Relaxed structures: P-3m1 MgI2(0001) on P4/mmm K2PtCl4(100)

4 cells of MgI2(0001) on 2 of K2PtCl4(100), with [1-100] along [010]; the film is strained by −2.6% and −3.1% in the plane and +1.7% along its normal. The learned potential PET-MAD placed the film on the substrate, for up to three pairs of terminations. DFT then relaxed up to 6 Å on each side of the interface, with the rest of the substrate held and the rest of the film rigid, and the same atoms of each slab alone.

The interface (24 Cl, 24 I, 12 K, 12 Mg and 6 Pt atoms), relaxed in r2SCAN+rVV10:
78
Lattice="0 6.9727 0 -8.0975 0 0 0 0 53.76" pbc="T T F"
K -2.027 0.005 7.029
Cl -8.064 1.655 8.437
Cl -4.083 1.661 8.438
Cl -8.076 5.313 8.437
Cl -4.088 5.319 8.435
Pt -4.07 0.003 10.063
K -6.074 3.49 10.059
K -2.028 3.489 10.115
Pt -8.074 6.971 10.064
Cl -8.085 1.639 11.703
Cl -4.059 1.641 11.704
Cl -8.088 5.33 11.706
Cl -4.06 5.334 11.703
K -6.073 0 13.523
K -2.024 0 13.523
Cl -4.049 1.636 15.373
Cl 0 1.636 15.373
Cl -4.049 5.336 15.373
Cl 0 5.336 15.373
Pt -4.049 0 17.009
Pt 0 0 17.009
K -6.073 3.486 17.009
K -2.024 3.486 17.009
Cl -4.049 1.636 18.646
Cl 0 1.636 18.646
Cl -4.049 5.336 18.646
Cl 0 5.336 18.646
K -6.073 0 20.496
K -2.024 0 20.496
Cl -8.089 1.638 22.326
Cl -4.055 1.635 22.327
Cl -8.096 5.344 22.337
Cl -4.053 5.341 22.335
K -2.025 3.495 23.902
Pt -3.985 0.007 23.969
Pt -0.064 0.011 23.969
K -6.074 3.499 23.974
Cl -3.938 1.675 25.575
Cl -0.107 1.681 25.575
Cl -3.927 5.326 25.596
Cl -0.126 5.331 25.597
K -6.074 0.002 26.781
I -2.032 4.498 29.442
I -4.039 1.023 29.497
I -0.029 1.025 29.494
I -6.084 4.482 29.465
Mg -6.083 2.15 31.203
Mg -2.034 2.216 31.201
Mg -4.037 5.648 31.167
Mg -0.03 5.652 31.167
I -4.066 3.336 32.902
I -0.003 3.339 32.901
I -6.081 6.798 32.884
I -2.035 6.828 32.89
I -4.062 1.003 36.464
I -0.014 1.003 36.464
I -6.087 4.49 36.464
I -2.038 4.49 36.464
Mg -6.087 2.164 38.168
Mg -2.038 2.164 38.168
Mg -4.062 5.651 38.168
Mg -0.014 5.651 38.168
I -4.062 3.325 39.873
I -0.013 3.325 39.873
I -6.087 6.812 39.873
I -2.038 6.812 39.873
I -4.065 0.994 43.403
I -0.016 0.994 43.403
I -6.089 4.481 43.403
I -2.04 4.481 43.403
Mg -6.09 2.153 45.1
Mg -2.041 2.153 45.1
Mg -4.066 5.64 45.1
Mg -0.017 5.64 45.1
I -4.064 3.315 46.795
I -0.015 3.315 46.795
I -6.088 6.801 46.795
I -2.039 6.801 46.795

The strained slab of P-3m1 MgI2(0001) alone (24 I and 12 Mg atoms), relaxed in r2SCAN+rVV10:
36
Lattice="0 6.9727 0 -8.0975 0 0 0 0 30.72" pbc="T T F"
I -4.07 1.01 6.734
I -0.022 1.01 6.733
I -6.093 4.496 6.735
I -2.044 4.495 6.734
Mg -6.095 2.173 8.43
Mg -2.046 2.172 8.432
Mg -4.069 5.659 8.431
Mg -0.021 5.659 8.431
I -4.07 3.33 10.129
I -0.021 3.331 10.13
I -6.094 6.818 10.129
I -2.045 6.816 10.13
I -4.066 1.006 13.656
I -0.017 1.006 13.656
I -6.09 4.492 13.656
I -2.041 4.492 13.656
Mg -6.09 2.167 15.36
Mg -2.041 2.167 15.36
Mg -4.066 5.653 15.36
Mg -0.017 5.653 15.36
I -4.065 3.327 17.064
I -0.017 3.327 17.064
I -6.09 6.814 17.064
I -2.041 6.814 17.064
I -4.068 0.996 20.595
I -0.019 0.996 20.595
I -6.092 4.483 20.595
I -2.043 4.483 20.595
Mg -6.093 2.155 22.292
Mg -2.044 2.155 22.292
Mg -4.069 5.642 22.292
Mg -0.02 5.642 22.292
I -4.067 3.317 23.987
I -0.018 3.317 23.987
I -6.091 6.804 23.987
I -2.042 6.804 23.987
